Relaxed structures: amorphous Sn76W14Zn10 oxide

A learned potential made each cell by melting and quenching, and DFT then relaxed it at 0 K.

A cell of the glass, with its volume free (O68Sn25W5Zn3), relaxed in r2SCAN+rVV10:
101
Lattice="10.9396 0 0 0 10.9396 0 0 0 10.9396" pbc="T T T"
Sn 4.604 6.394 0.469
O 8.256 10.832 0.569
O 3.796 0.318 0.673
Sn 9.599 4.424 0.693
Sn 1.511 5.779 1.035
O 0.954 10.318 1.029
Sn 1.42 2.561 1.055
W 8.261 9.148 1.051
O 7.756 4.282 1.517
O 6.258 6.889 1.536
O 5.025 4.763 1.717
O 2.971 6.975 1.802
O 10.426 2.784 2.03
O 10.649 5.729 1.951
O 2.18 4.156 2.149
O 9.71 8.65 2.091
O 5.428 0.011 2.532
W 6.899 5.508 2.509
O 1.963 1.473 2.588
O 7.207 9.193 2.565
Sn 0.439 9.628 2.732
Sn 3.575 0.509 3.027
O 2.451 9.7 3.146
Sn 3.883 4.142 3.202
O 8.257 6.329 3.271
O 10.318 0.242 3.423
O 8.234 2.386 3.424
O 4.964 8.186 3.571
W 9.867 1.99 3.747
Zn 10.187 6.389 3.71
Sn 3.03 7.809 3.665
O 0.74 7.904 3.793
W 5.931 9.814 3.949
O 5.98 4.862 3.984
O 4.174 2.391 4.058
O 3.3 5.755 4.193
O 7.166 0.028 4.675
O 0.296 2.924 4.662
O 4.38 10.573 4.688
O 8.63 4.196 5.403
O 9.274 1.318 5.586
O 10.865 6.133 5.562
O 2.608 7.633 5.696
O 6.088 8.956 5.785
O 6.263 2.938 5.913
Sn 6.849 4.921 5.859
O 9.668 8.979 5.907
O 8.058 6.585 5.953
Sn 0.57 8.021 5.966
O 1.156 9.946 5.962
O 2.89 3.886 6.132
O 2.664 1.331 6.182
Sn 3.387 5.862 6.232
Sn 7.383 1.217 6.325
Sn 4.379 2.362 6.272
Zn 10.291 10.801 6.288
Sn 1.135 2.729 6.461
O 5.257 5.727 6.603
Sn 7.884 8.417 6.672
O 5.399 0.714 6.854
Sn 9.565 5.195 6.86
O 10.207 3.25 7.206
O 0.489 1.02 7.522
O 7.606 10.336 7.481
Sn 2.18 10.76 7.508
O 3.562 9.228 7.72
Sn 5.491 9.791 7.704
O 7.58 4.976 8.021
O 0.807 7.836 7.968
O 6.322 7.987 8.117
O 7.571 1.995 8.214
O 2.897 5.989 8.175
O 4.725 3.309 8.278
O 8.828 7.558 8.283
O 1.51 3.214 8.412
O 10.578 5.438 8.515
O 3.408 0.885 8.773
Sn 10.381 2.402 8.997
Sn 3.07 4.113 9.149
Sn 2.551 7.924 9.102
O 9.583 0.502 9.179
Sn 6.761 3.535 9.221
O 1.602 9.859 9.264
Zn 7.679 0.32 9.43
Sn 7.306 6.749 9.374
Sn 10.394 7.164 9.47
O 5.714 10.819 9.521
O 8.87 3.289 10.11
O 5.987 5.393 10.084
W 4.427 1.178 10.239
O 4.19 7.91 10.209
Sn 0.022 10.508 10.297
O 9.794 8.887 10.446
O 0.523 1.57 10.505
O 1.168 7.21 10.546
O 5.878 2.316 10.579
O 8.949 6.149 10.636
O 3.167 2.671 10.702
O 3.077 5.32 10.704
O 7.251 8.311 10.742
O 0.59 4.205 10.933

A cell of the glass, with its volume free (O66Sn25W4Zn4), relaxed in r2SCAN+rVV10:
99
Lattice="10.8459 0 0 0 10.8459 0 0 0 10.8459" pbc="T T T"
O 5.148 6.722 0.185
O 8.044 3.552 0.26
O 5.517 1.356 0.51
Sn 0.187 4.38 0.617
O 1.057 0.516 0.697
Sn 6.491 4.935 0.67
O 9.028 7.449 0.669
O 4.094 9.551 0.671
O 9.703 9.991 0.812
Sn 3.639 7.704 1.125
Sn 7.237 1.976 1.41
Sn 2.402 1.841 1.6
Zn 5.204 10.637 1.744
O 0.926 3.124 1.943
O 9.671 5.151 1.879
Sn 0.517 9.97 2.026
O 7.043 6.221 2.07
O 1.835 8.412 2.188
O 9.02 1.555 2.35
O 6.485 3.608 2.353
W 8.494 7.27 2.355
O 3.577 3.099 2.589
O 2.466 0.187 2.812
O 7.504 8.719 2.785
O 6.256 0.975 2.945
O 3.701 6.717 2.853
O 10.148 8.414 2.895
O 1.185 5.425 3.221
O 4.949 9.507 3.453
Sn 10.128 4.826 3.791
O 10.753 10.802 3.774
Sn 1.961 7.28 3.884
Sn 5.63 2.67 3.994
Sn 2.703 4.245 4.019
O 8.936 6.421 3.967
W 9.17 1.428 4.155
O 10.395 2.901 4.23
O 4.667 4.366 4.523
Sn 3.531 10.478 4.468
O 4.041 1.542 4.647
O 7.744 2.388 4.554
Sn 6.664 9.268 4.572
O 8.349 10.597 4.583
Zn 4.724 6.268 4.651
Sn 9.981 9.152 4.79
O 0.29 7.444 5.088
O 6.098 7.375 5.143
O 2.496 8.865 5.134
O 2.764 6 5.233
O 2.042 3.088 5.548
O 7.867 4.821 5.606
O 10.734 4.812 5.721
O 8.329 8.428 5.661
O 9.939 1.328 5.995
O 5.65 10.157 6.02
O 5.715 2.522 6.098
O 2.91 0.14 6.39
Sn 7.576 6.67 6.372
Sn 0.139 2.98 6.546
Sn 3.546 2.084 6.587
O 10.795 9.653 6.571
Sn 0.376 6.397 6.784
Sn 7.045 3.668 7.014
Sn 1.842 9.447 7.145
Zn 9.481 0.001 7.332
O 6.213 5.495 7.49
O 9.359 6.5 7.56
O 9.181 3.316 7.665
O 1.361 2.008 7.767
O 1.564 7.578 7.871
Sn 6.061 9.811 7.936
O 1.221 5.037 7.988
O 7.006 7.912 8.003
O 3.952 3.116 8.146
O 7.844 10.617 8.302
O 4.58 8.558 8.601
O 4.858 0.413 8.719
O 6.876 2.632 8.724
O 3.752 5.865 8.723
Sn 5.594 6.762 9.017
O 1.9 10.281 8.966
O 10.011 0.667 9.122
O 9.617 8.774 9.218
W 2.121 5.95 9.376
Sn 8.799 2.497 9.478
Sn 1.101 1.233 9.595
Sn 9.122 6.874 9.552
Sn 4.92 2.273 9.659
Zn 3.673 9.994 9.722
O 7.378 5.962 9.898
O 10.697 2.909 10.146
O 10.773 5.899 10.103
W 8.682 10.081 10.174
O 2.314 7.455 10.445
O 2.918 1.841 10.468
O 5.108 4.086 10.473
O 7.148 9.347 10.565
O 8.106 1.022 10.683
O 2.12 4.729 10.692

A cell of the glass, with its volume free (O68Sn25W5Zn3), relaxed in r2SCAN+rVV10:
101
Lattice="11.0468 0 0 0 11.0468 0 0 0 11.0468" pbc="T T T"
O 3.552 2.59 0.111
Sn 3.457 0.562 0.187
O 7.914 10.393 0.2
O 9.103 5.79 0.344
O 10.708 10.581 0.267
Sn 0.256 1.503 0.458
Sn 7.617 4.42 0.653
Sn 0.858 9.001 0.816
Zn 8.447 8.678 0.903
Sn 6.73 0.713 1.038
Zn 4.526 3.724 1.291
W 3.535 6.868 1.346
O 4.929 0.011 1.361
O 1.966 0.926 1.487
O 10.267 8.069 1.496
O 7.2 2.569 1.655
O 3.285 5.188 1.741
O 2.095 7.724 1.931
O 7.969 7.297 2.166
O 6.259 5.033 2.272
Sn 9.825 6.27 2.307
O 4.971 7.489 2.311
O 10.768 1.804 2.44
O 8.698 4.44 2.581
O 0.717 9.942 2.607
O 0.199 4.955 2.68
O 7.632 10.994 2.716
O 4.841 2.944 3.088
Sn 1.294 0.655 3.327
Sn 6.532 6.741 3.381
Sn 10.32 3.426 3.565
Sn 6.964 3.551 3.57
Zn 10.886 8.831 3.76
O 2.462 2.289 3.94
O 5.514 10.336 3.931
O 2.775 10.533 4.085
O 10.136 7.144 4.166
W 7.624 10.091 4.262
O 8.586 2.579 4.393
O 7.049 8.379 4.441
O 9.393 9.988 4.469
W 4.033 2.754 4.761
O 7.026 5.374 4.802
O 0.236 0.713 5.004
W 4.21 10.298 5.091
O 6.166 2.67 5.188
O 0.041 3.508 5.341
O 4.286 4.516 5.296
O 4.033 8.507 5.461
O 4.233 1.114 5.596
O 7.312 0.045 5.707
O 0.519 8.813 5.697
O 1.147 6.067 5.769
W 10.815 7.034 6.07
Sn 7.865 1.952 6.244
O 9.391 5.931 6.318
Sn 0.949 2.11 6.362
O 2.732 3.066 6.357
Sn 10.55 10.369 6.528
O 9.26 8.712 6.831
Sn 7.496 5.502 6.872
O 6.488 7.372 6.852
O 4.986 10.212 6.93
O 1.641 0.233 6.988
O 9.624 1.135 6.989
O 8.445 3.621 7.248
Sn 3.801 4.562 7.312
Sn 4.674 8.209 7.397
O 3.654 6.528 7.572
O 5.878 4.626 7.742
O 6.474 1.735 7.76
O 0.225 7.203 7.967
O 0.609 2.726 8.218
Sn 7.769 8.401 8.155
O 2.776 8.722 8.247
O 7.874 10.48 8.431
O 8.142 6.445 8.63
O 10.976 10.159 8.576
Sn 5.874 11.025 8.624
O 4.034 3.051 8.661
Sn 9.757 3.204 8.832
Sn 2.01 10.507 8.792
O 2.331 4.958 8.854
Sn 2.057 6.948 8.947
O 5.89 8.895 8.949
O 10.585 4.927 9.069
Sn 6.031 3.16 9.219
O 3.973 0.101 9.289
Sn 2.161 3.152 9.706
Sn 9.953 6.637 9.666
Sn 9.383 10.615 9.781
O 7.997 3.566 9.883
O 9.031 8.48 9.925
O 1.72 1.12 9.955
O 9.72 1.558 10.085
O 6.169 1.313 10.229
O 0.732 7.382 10.459
O 3.553 7.014 10.611
O 2.363 9.783 10.803
O 5.762 4.353 10.863
O 0.643 3.36 10.996

A cell of the glass, with its volume free (O68Sn25W5Zn3), relaxed in r2SCAN+rVV10:
101
Lattice="11.0637 0 0 0 11.0637 0 0 0 11.0637" pbc="T T T"
Sn 0.293 4.201 0.156
Sn 6.115 4.965 0.379
O 4.27 0.464 0.79
W 10.485 9.955 0.875
O 1.027 10.891 0.863
O 4.342 5.976 0.998
O 8.57 10.46 0.953
O 9.067 2.238 1.303
Sn 2.874 10.153 1.291
O 4.138 8.546 1.6
O 10.769 8.517 1.73
O 6.567 1.482 1.824
O 0.494 3.865 2.109
O 7.987 7.315 2.1
W 8.339 0.764 2.207
O 3.498 2.451 2.341
Zn 2.474 4.221 2.321
O 6.53 4.856 2.318
O 10.21 0.108 2.53
O 1.922 6.407 2.559
W 4.937 1.506 2.762
Sn 3.933 6.821 2.809
O 2.319 10.63 3.14
O 9.078 5.002 3.183
W 7.602 6.062 3.184
O 3.86 4.896 3.595
O 4.719 11.002 3.633
Sn 10.34 3.446 3.679
O 5.759 6.968 3.715
O 7.649 11.015 3.675
O 8.825 2.062 3.758
Sn 0.521 0.085 4.084
O 5.524 2.459 4.104
O 0.556 2.052 4.25
O 3.085 8.102 4.18
Sn 1.235 7.044 4.341
O 0.61 9.108 4.369
O 10.301 7.038 4.775
Sn 3.415 9.963 4.885
O 1.556 5.018 5.132
O 7.711 6.523 5.1
O 9.875 10.635 5.246
Sn 8.384 0.935 5.387
O 9.988 4.093 5.549
Sn 3.528 4.58 5.543
O 1.855 0.015 5.691
Sn 5.728 7.034 5.746
O 5.108 9.012 5.746
Zn 5.376 1.612 5.893
O 5.654 4.914 5.915
O 7.149 2.869 6.027
O 3.689 2.674 6.129
Sn 10.609 8.875 6.082
Sn 9.402 5.924 6.182
O 3.781 6.517 6.156
O 1.23 7.59 6.342
O 6.792 0.386 6.43
O 4.129 0.09 6.545
Zn 0.628 4.107 6.73
Sn 2.632 1.316 7.248
O 9.156 1.254 7.199
O 0.857 2.266 7.315
W 6.724 4.047 7.332
O 9.439 7.709 7.283
O 7.864 5.402 7.536
O 2.433 4.774 7.699
Sn 2.549 6.887 7.691
O 5.972 7.521 7.659
Sn 5.137 9.644 7.717
O 0.031 10.044 7.666
O 10.555 5.353 7.792
O 3.156 8.903 7.933
O 7.318 9.698 8.19
Sn 10.778 0.969 8.346
Sn 7.505 0.615 8.431
O 5.274 4.275 8.401
O 7.536 2.801 8.529
O 5.384 0.424 8.642
O 1.676 0.406 8.944
O 3.475 2.248 8.997
O 1.068 7.509 8.962
Sn 10.278 6.792 9.149
Sn 1.47 9.475 9.071
Sn 7.115 7.975 9.235
Sn 3.444 4.248 9.432
O 3.551 6.343 9.422
O 9.267 0.729 9.654
O 5.374 9.008 9.763
O 10.482 2.97 9.948
O 8.79 7.639 10.076
O 10.794 9.469 10.216
Sn 4.934 1.495 10.263
O 6.939 1.281 10.412
Sn 8.534 2.608 10.427
O 6.155 6.701 10.491
O 2.676 9.061 10.662
O 7.883 4.409 10.828
Sn 4.28 7.652 10.78
O 4.887 3.474 10.865
O 10.727 5.962 10.876
O 2.239 4.115 11.039

A cell of the glass, with its volume free (O66Sn25W4Zn4), relaxed in r2SCAN+rVV10:
99
Lattice="10.8512 0 0 0 10.8512 0 0 0 10.8512" pbc="T T T"
O 3.757 9.544 0.354
O 4.052 3.624 0.493
O 2.397 1.581 0.675
Sn 7.933 9.861 0.66
O 6.419 8.577 0.815
O 8.141 3.691 0.909
O 0.06 5.329 0.913
O 4.558 6.887 0.877
O 1.043 9.915 0.914
Sn 8.965 1.967 1.321
Sn 6.426 6.522 1.368
O 8.354 6.432 1.679
O 2.536 5.645 1.75
O 10.711 1.094 1.888
Sn 4.667 8.759 1.944
O 7.522 0.544 1.99
O 9.315 9.292 2.025
Sn 2.984 2.74 2.191
O 6.284 4.888 2.524
W 0.937 5.529 2.512
O 0.644 7.461 2.643
O 1.169 3.611 2.727
Zn 0.43 10.067 2.741
Sn 8.29 4.506 2.817
O 4.788 10.598 2.843
Sn 9.48 7.557 2.88
O 6.083 7.689 3.139
O 9.359 2.836 3.16
O 9.932 5.563 3.367
O 3.522 8.03 3.41
O 2.203 1.31 3.52
O 6.829 2.554 3.62
O 3.887 3.66 3.582
Sn 6.433 0.638 3.759
Sn 0.256 2.042 3.839
O 10.218 0.231 4.187
Sn 5.675 4.015 4.29
O 1.621 9.626 4.382
O 1.405 5.746 4.486
Sn 3.314 10.68 4.525
Zn 1.895 7.712 4.557
O 7.606 5.043 4.734
Sn 4.945 7.545 4.831
O 9.231 8.102 4.809
O 4.793 1.163 4.958
O 7.562 10.464 5.12
O 4.983 5.616 5.34
O 4.953 9.522 5.347
O 0.383 3.186 5.476
Sn 9.562 10.129 5.793
Sn 8.382 6.51 5.877
O 6.681 7.629 6.008
O 10.053 5.519 6.098
O 3.302 7.591 6.078
O 5.491 3.222 6.177
W 0.986 4.97 6.304
O 2.735 4.435 6.415
O 2.802 0.512 6.491
Sn 6.489 9.532 6.721
O 10.597 0.752 6.809
Sn 4.509 1.594 6.974
O 0.016 9.016 6.99
Zn 10.163 2.598 7.125
Sn 4.649 4.749 7.156
O 1.351 6.462 7.278
O 6.181 0.59 7.429
O 8.754 7.407 7.631
O 8.353 10.057 7.626
Sn 1.278 10.654 7.718
O 0.389 4.025 7.934
O 6.672 4.822 7.947
Sn 2.97 7.47 8.023
O 8.577 2.6 8.187
O 4.032 3.14 8.231
O 5.258 8.719 8.166
O 2.62 9.364 8.624
O 4.197 5.959 8.652
W 9.836 8.39 8.722
Sn 7.694 0.967 8.831
O 4.128 0.879 9.046
O 1.481 1.343 9.08
O 0.034 10.005 9.279
O 10.795 7.113 9.402
W 7.373 4.222 9.492
O 9.024 4.972 9.482
Sn 4.757 9.968 9.583
Sn 3.088 2.454 9.844
O 6.658 2.569 9.774
Sn 0.05 4.447 9.902
O 2.05 4.279 9.968
O 2.433 7.097 9.986
O 8.694 8.654 10.086
O 6.613 10.622 10.06
O 6.405 5.354 10.522
O 8.997 0.583 10.595
O 10.514 2.648 10.708
Sn 3.487 5.547 10.715
Zn 1.896 8.71 10.708
Sn 0.501 0.73 10.792

A cell of the glass, with its volume free (O68Sn25W5Zn3), relaxed in r2SCAN+rVV10:
101
Lattice="11.0345 0 0 0 11.0345 0 0 0 11.0345" pbc="T T T"
O 7.606 5.395 0.226
Sn 4.136 0.18 0.264
O 9.277 0.133 0.378
Sn 9.62 2.144 0.381
O 2.16 4.132 0.373
O 2.938 9.393 0.374
O 4.738 4.944 0.517
O 9.091 8.353 0.478
O 0.452 1.731 0.859
W 10.172 9.696 0.896
O 5.954 7.333 0.968
Sn 3.825 3.219 1.183
Zn 7.986 6.935 1.376
O 11.018 5.293 1.566
O 3.097 1.324 1.721
O 8.794 3.29 1.711
O 3.137 7.097 1.804
O 0.896 10.31 1.841
O 5.238 10.567 1.802
O 5.682 2.606 1.96
W 2.184 8.624 1.96
Sn 4.86 6.154 2.192
O 0.529 7.865 2.33
W 1.017 1.237 2.569
O 9.478 9.795 2.652
Sn 7.288 3.513 2.914
O 3.866 4.435 2.916
O 6.679 5.477 2.95
O 9.261 6.95 2.921
Sn 5.667 0.846 3.126
O 1.596 2.839 3.092
W 10.938 6.016 3.188
O 10.47 1.179 3.343
O 2.9 9.255 3.381
O 7.493 1.567 3.532
O 1.595 5.893 3.869
O 10.169 4.635 4.069
O 1.986 0.481 4.188
O 4.664 6.64 4.178
Sn 9.443 8.635 4.197
O 4.803 1.998 4.577
Zn 2.877 2.129 4.582
O 7.457 7.942 4.554
Zn 8.964 1.08 4.671
Sn 3.302 5.183 4.728
O 5.722 10.6 4.739
O 7.576 4.182 4.869
O 10.742 7.274 4.892
Sn 6.527 6.088 5.067
O 0.084 9.891 5.325
O 8.653 10.135 5.433
O 2.45 3.614 5.638
Sn 2.014 10.352 5.806
Sn 9.321 4.366 5.898
Sn 6.721 9.287 5.865
O 9.734 2.327 6.005
O 5.103 4.825 5.972
O 2.563 8.446 5.996
Sn 5.335 0.999 6.275
O 7.296 1.308 6.51
O 2.605 5.988 6.526
O 8.127 6.112 6.456
O 5.635 7.592 6.49
O 0.032 5.238 6.591
Sn 0.848 7.189 6.592
O 3.286 0.683 6.652
Sn 10.166 10.079 7.091
O 5.548 10.246 7.235
Sn 1.466 4.03 7.359
Sn 3.788 7.449 7.444
O 10.218 8.1 7.408
O 7.811 9.141 7.69
O 1.116 10.203 7.707
Sn 8.66 1.905 7.783
O 8.876 3.881 7.818
O 5.051 2.208 7.85
Sn 5.033 4.247 7.874
O 1.19 2.186 8.02
Sn 8.455 7.273 8.083
O 9.541 0.289 8.412
O 3.191 3.808 8.416
O 1.848 7.602 8.363
Sn 3.087 1.766 8.613
O 4.537 6.067 8.734
O 4.068 8.779 8.923
O 6.595 4.615 9.029
O 1.049 5.102 9.001
Sn 6.02 9.416 8.995
O 9.447 6.192 9.314
O 6.821 7.594 9.367
Sn 1.991 9.316 9.431
O 2.832 0.104 9.657
O 8.355 2.381 9.844
Sn 8.548 4.473 9.758
O 5.816 10.862 10.21
Sn 5.878 6.081 10.35
O 4.109 2.138 10.489
O 0.273 9.461 10.469
O 10.339 3.919 10.564
W 0.864 5.169 10.779
O 1.271 6.853 10.954
